Relaxed point defects in Zr5Ge3 (P63/mcm)

Each is one defect in a periodic cell, named by the atoms that it adds and removes. Nearby atoms may have rearranged, and its site needn't be the most stable one. Unless it was free, the lattice is the bulk crystal's, which may come from another functional.

One interstitial He atom (Ge6HeZr10), relaxed in r2SCAN with the lattice free:
17
Lattice="0.0011 0.0004 -5.6614 -8.1071 0 0.0017 -4.0535 7.0204 0.0001" pbc="T T T"
Zr -5.979 0.118 -4.353
Ge -3.074 0.118 -4.353
Zr -9.065 1.899 -4.351
Ge -6.464 2.841 -4.352
Ge -10.517 4.415 -4.351
Zr -5.012 5.356 -4.351
Zr -3.983 2.457 -2.938
Zr -8.037 4.798 -2.937
He -8.037 0.118 -1.52
Ge -4.931 0.117 -1.521
Zr -2.089 0.117 -1.522
Zr -6.958 1.986 -1.521
Ge -9.59 2.807 -1.521
Ge -5.536 4.448 -1.521
Zr -11.011 5.269 -1.521
Zr -3.983 2.458 -0.105
Zr -8.037 4.797 -0.105
